Relaxed crystal structures

Cs3PbCl7 (P4/mbm), relaxed in r2SCAN+rVV10:
{"group": "P4/mbm", "cell": {"a": 10.099, "c": 7.324}, "sites": [["Cs", "2a", 0, 0, 0], ["Cs", "4h", 0.1759, 0.6759, 0.5], ["Pb", "2d", 0, 0.5, 0], ["Cl", "2b", 0, 0, 0.5], ["Cl", "4g", 0.176, 0.676, 0], ["Cl", "8k", 0.3765, 0.8765, 0.2498]]}

Cs3SiF7 (P4/mbm), relaxed in r2SCAN+rVV10:
{"group": "P4/mbm", "cell": {"a": 8.135, "c": 6.137}, "sites": [["Cs", "2a", 0, 0, 0], ["Cs", "4h", 0.1924, 0.6924, 0.5], ["Si", "2d", 0, 0.5, 0], ["F", "2b", 0, 0, 0.5], ["F", "4g", 0.1472, 0.6472, 0], ["F", "8k", 0.3957, 0.8957, 0.1962]]}

Cs3SiF7 (P4/mbm), relaxed in r2SCAN:
{"group": "P4/mbm", "cell": {"a": 8.254, "c": 6.178}, "sites": [["Cs", "2a", 0, 0, 0], ["Cs", "4h", 0.1934, 0.6934, 0.5], ["Si", "2d", 0, 0.5, 0], ["F", "2b", 0, 0, 0.5], ["F", "4g", 0.1452, 0.6452, 0], ["F", "8k", 0.3972, 0.8972, 0.1952]]}

Cs2KSiF7 (P4/mbm), relaxed in r2SCAN+rVV10:
{"group": "P4/mbm", "cell": {"a": 7.955, "c": 6.143}, "sites": [["K", "2a", 0, 0, 0], ["Cs", "4h", 0.1905, 0.6905, 0.5], ["Si", "2d", 0, 0.5, 0], ["F", "2b", 0, 0, 0.5], ["F", "4g", 0.151, 0.651, 0], ["F", "8k", 0.3934, 0.8934, 0.1951]]}

CsK2SiF7 (P4/mbm), relaxed in r2SCAN+rVV10:
{"group": "P4/mbm", "cell": {"a": 7.788, "c": 5.616}, "sites": [["Cs", "2a", 0, 0, 0], ["K", "4h", 0.1933, 0.6933, 0.5], ["Si", "2d", 0, 0.5, 0], ["F", "2b", 0, 0, 0.5], ["F", "4g", 0.1527, 0.6527, 0], ["F", "8k", 0.3919, 0.8919, 0.2169]]}

Cs6Hg3F2 (P4/mbm), relaxed in r2SCAN+rVV10:
{"group": "P4/mbm", "cell": {"a": 8.85, "c": 11.282}, "sites": [["Cs", "2a", 0, 0, 0], ["Cs", "2d", 0, 0.5, 0], ["F", "4g", 0.2382, 0.7382, 0], ["Cs", "8k", 0.2006, 0.7006, 0.2762], ["Hg", "2b", 0, 0, 0.5], ["Hg", "4h", 0.387, 0.887, 0.5]]}

Cs6Na3F2 (P4/mbm), relaxed in r2SCAN+rVV10:
{"group": "P4/mbm", "cell": {"a": 9.27, "c": 12.992}, "sites": [["Cs", "2a", 0, 0, 0], ["Cs", "2d", 0, 0.5, 0], ["F", "4g", 0.2278, 0.7278, 0], ["Cs", "8k", 0.2219, 0.7219, 0.2314], ["Na", "2b", 0, 0, 0.5], ["Na", "4h", 0.3761, 0.8761, 0.5]]}

Cs6Na3Cl2 (P4/mbm), relaxed in r2SCAN+rVV10:
{"group": "P4/mbm", "cell": {"a": 10.005, "c": 13.395}, "sites": [["Cs", "2a", 0, 0, 0], ["Cs", "2d", 0, 0.5, 0], ["Cl", "4g", 0.247, 0.747, 0], ["Cs", "8k", 0.2042, 0.7042, 0.2635], ["Na", "2b", 0, 0, 0.5], ["Na", "4h", 0.3819, 0.8819, 0.5]]}

Cs4(NH2)2S (P4/mbm), relaxed in r2SCAN+rVV10:
{"group": "P4/mbm", "cell": {"a": 9.302, "c": 6.968}, "sites": [["Cs", "2a", 0, 0, 0], ["Cs", "2d", 0, 0.5, 0], ["Cs", "4h", 0.1892, 0.6892, 0.5], ["S", "2b", 0, 0, 0.5], ["N", "4g", 0.2247, 0.7247, 0], ["H", "8k", 0.2743, 0.7743, 0.1135]]}

Cs3O(PF6) (P4/mbm), relaxed in r2SCAN+rVV10:
{"group": "P4/mbm", "cell": {"a": 8.184, "c": 6.295}, "sites": [["Cs", "2a", 0, 0, 0], ["Cs", "4h", 0.2007, 0.7007, 0.5], ["P", "2d", 0, 0.5, 0], ["O", "2b", 0, 0, 0.5], ["F", "4g", 0.1401, 0.6401, 0], ["F", "8k", 0.4013, 0.9013, 0.1809]]}

Cs3(PF6)Te (P4/mbm), relaxed in r2SCAN+rVV10:
{"group": "P4/mbm", "cell": {"a": 9.428, "c": 7.21}, "sites": [["Cs", "2a", 0, 0, 0], ["Cs", "4h", 0.1453, 0.6453, 0.5], ["P", "2d", 0, 0.5, 0], ["Te", "2b", 0, 0, 0.5], ["F", "4g", 0.1216, 0.6216, 0], ["F", "8k", 0.4143, 0.9143, 0.1593]]}

Cs3Ba7N (P4/mbm), relaxed in r2SCAN+rVV10:
{"group": "P4/mbm", "cell": {"a": 12.127, "c": 9.816}, "sites": [["Ba", "2a", 0, 0, 0], ["Cs", "4h", 0.1846, 0.6846, 0.5], ["N", "2d", 0, 0.5, 0], ["Cs", "2b", 0, 0, 0.5], ["Ba", "4g", 0.1614, 0.6614, 0], ["Ba", "8k", 0.3878, 0.8878, 0.1938]]}

Cs3Ba7N (P4/mbm), relaxed in PBEsol:
{"group": "P4/mbm", "cell": {"a": 11.908, "c": 9.626}, "sites": [["Ba", "2a", 0, 0, 0], ["Cs", "4h", 0.1777, 0.6777, 0.5], ["N", "2d", 0, 0.5, 0], ["Cs", "2b", 0, 0, 0.5], ["Ba", "4g", 0.1615, 0.6615, 0], ["Ba", "8k", 0.3868, 0.8868, 0.1955]]}

Cs3TiF7 (P4/mbm), relaxed in r2SCAN+rVV10:
{"group": "P4/mbm", "cell": {"a": 8.284, "c": 6.273}, "sites": [["Cs", "2a", 0, 0, 0], ["Cs", "4h", 0.1894, 0.6894, 0.5], ["Ti", "2d", 0, 0.5, 0], ["F", "2b", 0, 0, 0.5], ["F", "4g", 0.1595, 0.6595, 0], ["F", "8k", 0.3882, 0.8882, 0.2131]]}
